Relaxed structures from a DFT study of AlH2(acac) adsorbed on Ir(111)

They can include metastable forms and reference structures, such as a clean host or a free molecule. Learned potentials proposed many of the starting structures, and made any amorphous part.

A slab (AlC5H9Ir96O2), relaxed in rev-vdW-DF2 with the first 64 atoms held:
113
Lattice="10.9144 0 0 -5.4572 9.4522 0 0 0 30" pbc="T T F"
Ir 1.364 0.788 6
Ir 4.093 0.788 6
Ir 6.822 0.788 6
Ir 9.55 0.788 6
Ir 0 3.151 6
Ir 2.729 3.151 6
Ir 5.457 3.151 6
Ir 8.186 3.151 6
Ir -1.364 5.514 6
Ir 1.364 5.514 6
Ir 4.093 5.514 6
Ir 6.822 5.514 6
Ir -2.729 7.877 6
Ir 0 7.877 6
Ir 2.729 7.877 6
Ir 5.457 7.877 6
Ir 0 0 8.228
Ir 2.729 0 8.228
Ir 5.457 0 8.228
Ir 8.186 0 8.228
Ir -1.364 2.363 8.228
Ir 1.364 2.363 8.228
Ir 4.093 2.363 8.228
Ir 6.822 2.363 8.228
Ir -2.729 4.726 8.228
Ir 0 4.726 8.228
Ir 2.729 4.726 8.228
Ir 5.457 4.726 8.228
Ir -4.093 7.089 8.228
Ir -1.364 7.089 8.228
Ir 1.364 7.089 8.228
Ir 4.093 7.089 8.228
Ir 0 1.575 10.456
Ir 2.729 1.575 10.456
Ir 5.457 1.575 10.456
Ir 8.186 1.575 10.456
Ir -1.364 3.938 10.456
Ir 1.364 3.938 10.456
Ir 4.093 3.938 10.456
Ir 6.822 3.938 10.456
Ir -2.729 6.301 10.456
Ir 0 6.301 10.456
Ir 2.729 6.301 10.456
Ir 5.457 6.301 10.456
Ir -4.093 8.665 10.456
Ir -1.364 8.665 10.456
Ir 1.364 8.665 10.456
Ir 4.093 8.665 10.456
Ir 1.364 0.788 12.684
Ir 4.093 0.788 12.684
Ir 6.822 0.788 12.684
Ir 9.55 0.788 12.684
Ir 0 3.151 12.684
Ir 2.729 3.151 12.684
Ir 5.457 3.151 12.684
Ir 8.186 3.151 12.684
Ir -1.364 5.514 12.684
Ir 1.364 5.514 12.684
Ir 4.093 5.514 12.684
Ir 6.822 5.514 12.684
Ir -2.729 7.877 12.684
Ir 0 7.877 12.684
Ir 2.729 7.877 12.684
Ir 5.457 7.877 12.684
Ir -1.362 2.367 14.904
Ir 1.365 2.361 14.899
Ir 4.1 2.359 14.896
Ir 6.829 2.364 14.903
Ir -2.718 4.74 14.906
Ir 0.005 4.741 14.908
Ir 2.729 4.726 14.895
Ir 5.466 4.724 14.899
Ir -4.084 7.084 14.903
Ir -1.363 7.074 14.925
Ir 1.355 7.074 14.914
Ir 4.093 7.082 14.904
Ir -2.724 9.443 14.899
Ir 0 9.438 14.903
Ir 2.727 9.438 14.9
Ir 5.458 9.441 14.896
Ir 0.014 1.55 17.079
Ir 2.74 1.571 17.078
Ir 5.476 1.572 17.085
Ir 8.192 1.552 17.085
Ir -1.348 3.884 17.056
Ir 1.402 3.91 17.073
Ir 4.108 3.928 17.081
Ir 6.827 3.925 17.083
Ir 2.751 6.286 17.081
Ir 5.467 6.286 17.082
Ir -4.093 8.66 17.07
Ir -1.348 8.691 17.073
Ir 1.375 8.652 17.082
Ir 4.101 8.653 17.081
Ir -2.733 6.304 17.194
Ir 0.016 6.284 17.207
H -0.895 4.617 19.035
C -0.723 5.742 19.105
C -2.181 6.282 19.303
H -1.581 8.405 19.403
C -2.258 7.683 19.91
H -3.285 8.069 19.854
O -2.952 5.426 20.02
H 2.038 6.209 20.027
H 1.072 7.659 20.185
C -0.006 5.844 20.405
H 9.191 2.902 20.456
C 1.214 6.654 20.616
H -1.971 7.637 20.977
Al -2.194 4.257 21.177
O -0.53 5.224 21.376
H 1.484 6.702 21.676
H 7.994 4.266 22.585

A slab (AlC5H9Ir96O2), relaxed in rev-vdW-DF2 with the first 64 atoms held:
113
Lattice="10.9144 0 0 -5.4572 9.4522 0 0 0 30" pbc="T T F"
Ir 1.364 0.788 6
Ir 4.093 0.788 6
Ir 6.822 0.788 6
Ir 9.55 0.788 6
Ir 0 3.151 6
Ir 2.729 3.151 6
Ir 5.457 3.151 6
Ir 8.186 3.151 6
Ir -1.364 5.514 6
Ir 1.364 5.514 6
Ir 4.093 5.514 6
Ir 6.822 5.514 6
Ir -2.729 7.877 6
Ir 0 7.877 6
Ir 2.729 7.877 6
Ir 5.457 7.877 6
Ir 0 0 8.228
Ir 2.729 0 8.228
Ir 5.457 0 8.228
Ir 8.186 0 8.228
Ir -1.364 2.363 8.228
Ir 1.364 2.363 8.228
Ir 4.093 2.363 8.228
Ir 6.822 2.363 8.228
Ir -2.729 4.726 8.228
Ir 0 4.726 8.228
Ir 2.729 4.726 8.228
Ir 5.457 4.726 8.228
Ir -4.093 7.089 8.228
Ir -1.364 7.089 8.228
Ir 1.364 7.089 8.228
Ir 4.093 7.089 8.228
Ir 0 1.575 10.456
Ir 2.729 1.575 10.456
Ir 5.457 1.575 10.456
Ir 8.186 1.575 10.456
Ir -1.364 3.938 10.456
Ir 1.364 3.938 10.456
Ir 4.093 3.938 10.456
Ir 6.822 3.938 10.456
Ir -2.729 6.301 10.456
Ir 0 6.301 10.456
Ir 2.729 6.301 10.456
Ir 5.457 6.301 10.456
Ir -4.093 8.665 10.456
Ir -1.364 8.665 10.456
Ir 1.364 8.665 10.456
Ir 4.093 8.665 10.456
Ir 1.364 0.788 12.684
Ir 4.093 0.788 12.684
Ir 6.822 0.788 12.684
Ir 9.55 0.788 12.684
Ir 0 3.151 12.684
Ir 2.729 3.151 12.684
Ir 5.457 3.151 12.684
Ir 8.186 3.151 12.684
Ir -1.364 5.514 12.684
Ir 1.364 5.514 12.684
Ir 4.093 5.514 12.684
Ir 6.822 5.514 12.684
Ir -2.729 7.877 12.684
Ir 0 7.877 12.684
Ir 2.729 7.877 12.684
Ir 5.457 7.877 12.684
Ir 0.005 0 14.907
Ir 8.19 0.005 14.898
Ir -1.363 2.373 14.907
Ir 1.365 2.365 14.895
Ir 4.099 2.361 14.895
Ir 6.839 2.372 14.899
Ir -2.719 4.728 14.931
Ir -0.017 4.716 14.924
Ir 2.726 4.722 14.901
Ir 5.474 4.729 14.897
Ir -4.088 7.081 14.899
Ir -1.372 7.067 14.922
Ir 1.356 7.077 14.904
Ir 4.098 7.086 14.898
Ir -2.721 9.444 14.894
Ir 0.001 9.445 14.899
Ir 0.029 1.541 17.074
Ir 8.185 1.547 17.076
Ir 2.75 1.572 17.079
Ir 5.471 1.572 17.081
Ir 1.415 3.932 17.08
Ir 4.114 3.928 17.078
Ir 6.796 3.913 17.093
Ir 0.038 6.311 17.087
Ir 2.741 6.297 17.082
Ir 5.435 6.299 17.075
Ir -4.093 8.686 17.071
Ir -1.334 8.685 17.076
Ir 1.379 8.656 17.083
Ir 4.098 8.657 17.08
Ir -1.291 3.873 17.248
Ir -2.741 6.367 17.209
H -3.016 6.833 18.738
H -0.976 3.512 18.808
Al -2.366 4.916 19.157
O 7.161 4.381 20.202
H 4.641 5.254 20.529
O -1.462 5.699 20.536
C 6.672 5.191 21.093
C 5.234 4.982 21.422
C -2.105 6.375 21.437
H -0.961 8.157 21.477
H 5.045 3.914 21.602
C -3.475 6.205 21.689
C -1.288 7.377 22.186
H 4.902 5.582 22.276
H -3.949 6.842 22.434
H -0.376 6.895 22.566
H -1.842 7.842 23.009

A slab (AlC5H9Ir96O2), relaxed in rev-vdW-DF2 with the first 64 atoms held:
113
Lattice="10.9144 0 0 -5.4572 9.4522 0 0 0 30" pbc="T T F"
Ir 1.364 0.788 6
Ir 4.093 0.788 6
Ir 6.822 0.788 6
Ir 9.55 0.788 6
Ir 0 3.151 6
Ir 2.729 3.151 6
Ir 5.457 3.151 6
Ir 8.186 3.151 6
Ir -1.364 5.514 6
Ir 1.364 5.514 6
Ir 4.093 5.514 6
Ir 6.822 5.514 6
Ir -2.729 7.877 6
Ir 0 7.877 6
Ir 2.729 7.877 6
Ir 5.457 7.877 6
Ir 0 0 8.228
Ir 2.729 0 8.228
Ir 5.457 0 8.228
Ir 8.186 0 8.228
Ir -1.364 2.363 8.228
Ir 1.364 2.363 8.228
Ir 4.093 2.363 8.228
Ir 6.822 2.363 8.228
Ir -2.729 4.726 8.228
Ir 0 4.726 8.228
Ir 2.729 4.726 8.228
Ir 5.457 4.726 8.228
Ir -4.093 7.089 8.228
Ir -1.364 7.089 8.228
Ir 1.364 7.089 8.228
Ir 4.093 7.089 8.228
Ir 0 1.575 10.456
Ir 2.729 1.575 10.456
Ir 5.457 1.575 10.456
Ir 8.186 1.575 10.456
Ir -1.364 3.938 10.456
Ir 1.364 3.938 10.456
Ir 4.093 3.938 10.456
Ir 6.822 3.938 10.456
Ir -2.729 6.301 10.456
Ir 0 6.301 10.456
Ir 2.729 6.301 10.456
Ir 5.457 6.301 10.456
Ir -4.093 8.665 10.456
Ir -1.364 8.665 10.456
Ir 1.364 8.665 10.456
Ir 4.093 8.665 10.456
Ir 1.364 0.788 12.684
Ir 4.093 0.788 12.684
Ir 6.822 0.788 12.684
Ir 9.55 0.788 12.684
Ir 0 3.151 12.684
Ir 2.729 3.151 12.684
Ir 5.457 3.151 12.684
Ir 8.186 3.151 12.684
Ir -1.364 5.514 12.684
Ir 1.364 5.514 12.684
Ir 4.093 5.514 12.684
Ir 6.822 5.514 12.684
Ir -2.729 7.877 12.684
Ir 0 7.877 12.684
Ir 2.729 7.877 12.684
Ir 5.457 7.877 12.684
Ir -1.36 2.359 14.899
Ir 1.37 2.359 14.899
Ir 4.099 2.361 14.897
Ir 6.822 2.364 14.9
Ir 0.003 4.723 14.9
Ir 2.74 4.726 14.894
Ir 5.462 4.739 14.925
Ir 8.183 4.726 14.895
Ir -1.364 7.085 14.9
Ir 1.372 7.087 14.9
Ir 4.11 7.079 14.924
Ir 6.811 7.075 14.924
Ir -5.452 9.442 14.895
Ir -2.729 9.441 14.904
Ir 0.002 9.449 14.897
Ir 2.733 9.446 14.904
Ir 0.014 1.572 17.08
Ir 2.737 1.564 17.088
Ir 5.468 1.565 17.081
Ir 8.195 1.571 17.083
Ir -1.35 3.927 17.083
Ir 1.375 3.928 17.081
Ir 4.089 3.916 17.071
Ir 6.847 3.911 17.078
Ir -2.696 6.291 17.072
Ir 0.017 6.292 17.082
Ir 2.721 6.287 17.078
Ir -4.081 8.669 17.086
Ir -1.351 8.66 17.081
Ir 1.367 8.658 17.083
Ir 4.094 8.676 17.075
Ir 5.472 6.301 17.28
H 4.719 4.925 19.347
H 3.698 8.503 19.349
H -2.618 5.936 19.368
C 5.258 5.902 19.367
H -3.343 7.388 20.038
H 5.298 8.648 20.057
C -3.204 6.315 20.247
C 4.308 8.201 20.243
C 6.416 5.619 20.297
C 4.398 6.735 20.293
H 3.81 3.293 20.7
H 3.833 8.607 21.144
O 6.191 4.788 21.234
H -2.619 6.142 21.158
O 3.808 6.105 21.228
Al 4.404 4.372 21.705
H 4.356 4.289 23.282

A slab (AlC5H9Ir96O2), relaxed in rev-vdW-DF2 with the first 64 atoms held:
113
Lattice="10.9144 0 0 -5.4572 9.4522 0 0 0 30" pbc="T T F"
Ir 1.364 0.788 6
Ir 4.093 0.788 6
Ir 6.822 0.788 6
Ir 9.55 0.788 6
Ir 0 3.151 6
Ir 2.729 3.151 6
Ir 5.457 3.151 6
Ir 8.186 3.151 6
Ir -1.364 5.514 6
Ir 1.364 5.514 6
Ir 4.093 5.514 6
Ir 6.822 5.514 6
Ir -2.729 7.877 6
Ir 0 7.877 6
Ir 2.729 7.877 6
Ir 5.457 7.877 6
Ir 0 0 8.228
Ir 2.729 0 8.228
Ir 5.457 0 8.228
Ir 8.186 0 8.228
Ir -1.364 2.363 8.228
Ir 1.364 2.363 8.228
Ir 4.093 2.363 8.228
Ir 6.822 2.363 8.228
Ir -2.729 4.726 8.228
Ir 0 4.726 8.228
Ir 2.729 4.726 8.228
Ir 5.457 4.726 8.228
Ir -4.093 7.089 8.228
Ir -1.364 7.089 8.228
Ir 1.364 7.089 8.228
Ir 4.093 7.089 8.228
Ir 0 1.575 10.456
Ir 2.729 1.575 10.456
Ir 5.457 1.575 10.456
Ir 8.186 1.575 10.456
Ir -1.364 3.938 10.456
Ir 1.364 3.938 10.456
Ir 4.093 3.938 10.456
Ir 6.822 3.938 10.456
Ir -2.729 6.301 10.456
Ir 0 6.301 10.456
Ir 2.729 6.301 10.456
Ir 5.457 6.301 10.456
Ir -4.093 8.665 10.456
Ir -1.364 8.665 10.456
Ir 1.364 8.665 10.456
Ir 4.093 8.665 10.456
Ir 1.364 0.788 12.684
Ir 4.093 0.788 12.684
Ir 6.822 0.788 12.684
Ir 9.55 0.788 12.684
Ir 0 3.151 12.684
Ir 2.729 3.151 12.684
Ir 5.457 3.151 12.684
Ir 8.186 3.151 12.684
Ir -1.364 5.514 12.684
Ir 1.364 5.514 12.684
Ir 4.093 5.514 12.684
Ir 6.822 5.514 12.684
Ir -2.729 7.877 12.684
Ir 0 7.877 12.684
Ir 2.729 7.877 12.684
Ir 5.457 7.877 12.684
Ir 2.735 0.001 14.906
Ir -1.359 2.365 14.89
Ir 1.386 2.362 14.903
Ir 4.096 2.369 14.921
Ir 6.818 2.365 14.885
Ir -2.727 4.731 14.918
Ir 0.012 4.714 14.93
Ir 2.742 4.702 14.944
Ir 5.467 4.72 14.938
Ir -4.075 7.074 14.904
Ir -1.384 7.072 14.922
Ir 1.36 7.073 14.898
Ir 4.081 7.08 14.856
Ir -5.44 9.445 14.892
Ir -0.003 9.448 14.897
Ir 2.731 9.45 14.892
Ir -0.003 1.545 17.056
Ir 5.498 1.522 17.058
Ir 8.217 1.524 17.066
Ir -1.313 3.908 17.067
Ir 1.376 3.932 17.146
Ir 0.02 6.312 17.08
Ir 2.736 6.331 17.063
Ir 5.433 6.392 17.066
Ir 1.379 8.649 17.075
Ir -4.08 8.695 17.079
Ir -1.348 8.667 17.078
Ir 4.101 8.657 17.063
Ir 2.767 1.584 17.187
Ir 6.903 3.84 17.153
Ir 4.135 3.961 17.208
Ir -2.695 6.314 17.285
H 7.111 3.484 18.731
H -2.567 6.3 18.933
Al 6.455 5.39 18.97
O 1.528 3.344 19.088
C 2.611 2.501 19.188
C 3.939 3.232 19.308
H 4.778 2.546 19.486
C 4.147 4.512 19.912
H 1.479 0.869 20.043
H 2.097 5.199 20.011
H 3.359 6.493 20.014
C 2.399 1.431 20.249
H 3.247 0.733 20.283
O 5.386 4.864 20.285
C 3.098 5.476 20.35
H 2.3 1.922 21.235
H 3.126 5.492 21.455

A slab (AlC5H9Ir96O2), relaxed in rev-vdW-DF2 with the first 64 atoms held:
113
Lattice="10.9144 0 0 -5.4572 9.4522 0 0 0 30" pbc="T T F"
Ir 1.364 0.788 6
Ir 4.093 0.788 6
Ir 6.822 0.788 6
Ir 9.55 0.788 6
Ir 0 3.151 6
Ir 2.729 3.151 6
Ir 5.457 3.151 6
Ir 8.186 3.151 6
Ir -1.364 5.514 6
Ir 1.364 5.514 6
Ir 4.093 5.514 6
Ir 6.822 5.514 6
Ir -2.729 7.877 6
Ir 0 7.877 6
Ir 2.729 7.877 6
Ir 5.457 7.877 6
Ir 0 0 8.228
Ir 2.729 0 8.228
Ir 5.457 0 8.228
Ir 8.186 0 8.228
Ir -1.364 2.363 8.228
Ir 1.364 2.363 8.228
Ir 4.093 2.363 8.228
Ir 6.822 2.363 8.228
Ir -2.729 4.726 8.228
Ir 0 4.726 8.228
Ir 2.729 4.726 8.228
Ir 5.457 4.726 8.228
Ir -4.093 7.089 8.228
Ir -1.364 7.089 8.228
Ir 1.364 7.089 8.228
Ir 4.093 7.089 8.228
Ir 0 1.575 10.456
Ir 2.729 1.575 10.456
Ir 5.457 1.575 10.456
Ir 8.186 1.575 10.456
Ir -1.364 3.938 10.456
Ir 1.364 3.938 10.456
Ir 4.093 3.938 10.456
Ir 6.822 3.938 10.456
Ir -2.729 6.301 10.456
Ir 0 6.301 10.456
Ir 2.729 6.301 10.456
Ir 5.457 6.301 10.456
Ir -4.093 8.665 10.456
Ir -1.364 8.665 10.456
Ir 1.364 8.665 10.456
Ir 4.093 8.665 10.456
Ir 1.364 0.788 12.684
Ir 4.093 0.788 12.684
Ir 6.822 0.788 12.684
Ir 9.55 0.788 12.684
Ir 0 3.151 12.684
Ir 2.729 3.151 12.684
Ir 5.457 3.151 12.684
Ir 8.186 3.151 12.684
Ir -1.364 5.514 12.684
Ir 1.364 5.514 12.684
Ir 4.093 5.514 12.684
Ir 6.822 5.514 12.684
Ir -2.729 7.877 12.684
Ir 0 7.877 12.684
Ir 2.729 7.877 12.684
Ir 5.457 7.877 12.684
Ir 1.365 2.358 14.901
Ir 4.094 2.367 14.894
Ir 6.84 2.352 14.934
Ir -0.001 4.712 14.898
Ir 2.733 4.729 14.894
Ir 5.457 4.732 14.902
Ir 8.188 4.717 14.897
Ir -4.094 7.091 14.899
Ir -1.362 7.084 14.896
Ir 1.373 7.088 14.896
Ir 4.101 7.108 14.91
Ir 0.003 9.45 14.894
Ir 2.739 9.45 14.906
Ir -2.73 9.451 14.897
Ir 5.455 9.451 14.91
Ir 9.558 2.337 14.954
Ir 0.096 1.545 17.139
Ir 2.763 1.576 17.073
Ir 5.437 1.573 17.077
Ir 8.108 1.575 17.146
Ir 4.096 3.944 17.08
Ir -1.358 3.966 17.08
Ir 1.379 3.951 17.078
Ir 6.817 3.957 17.084
Ir -2.718 6.291 17.082
Ir 0.006 6.286 17.082
Ir 2.735 6.303 17.078
Ir 5.462 6.307 17.081
Ir -4.053 8.629 17.081
Ir 1.338 8.63 17.066
Ir -1.356 8.655 17.079
Ir 4.097 8.707 17.186
C 9.445 0.142 19.122
C -0.397 1.278 19.141
H -0.973 2.233 19.138
O 8.206 0.87 19.256
H 3.285 7.734 19.952
H 5.047 7.966 20.086
H 2.224 1.962 20.204
C 4.073 8.473 20.151
H 8.514 3.49 20.33
H 1.998 0.237 20.367
C 0.224 1.375 20.474
C 1.656 1.205 20.777
Al 8.428 1.967 20.799
H 3.932 8.841 21.183
O -0.626 1.628 21.385
H 1.868 1.284 21.848
H 7.526 1.404 21.972
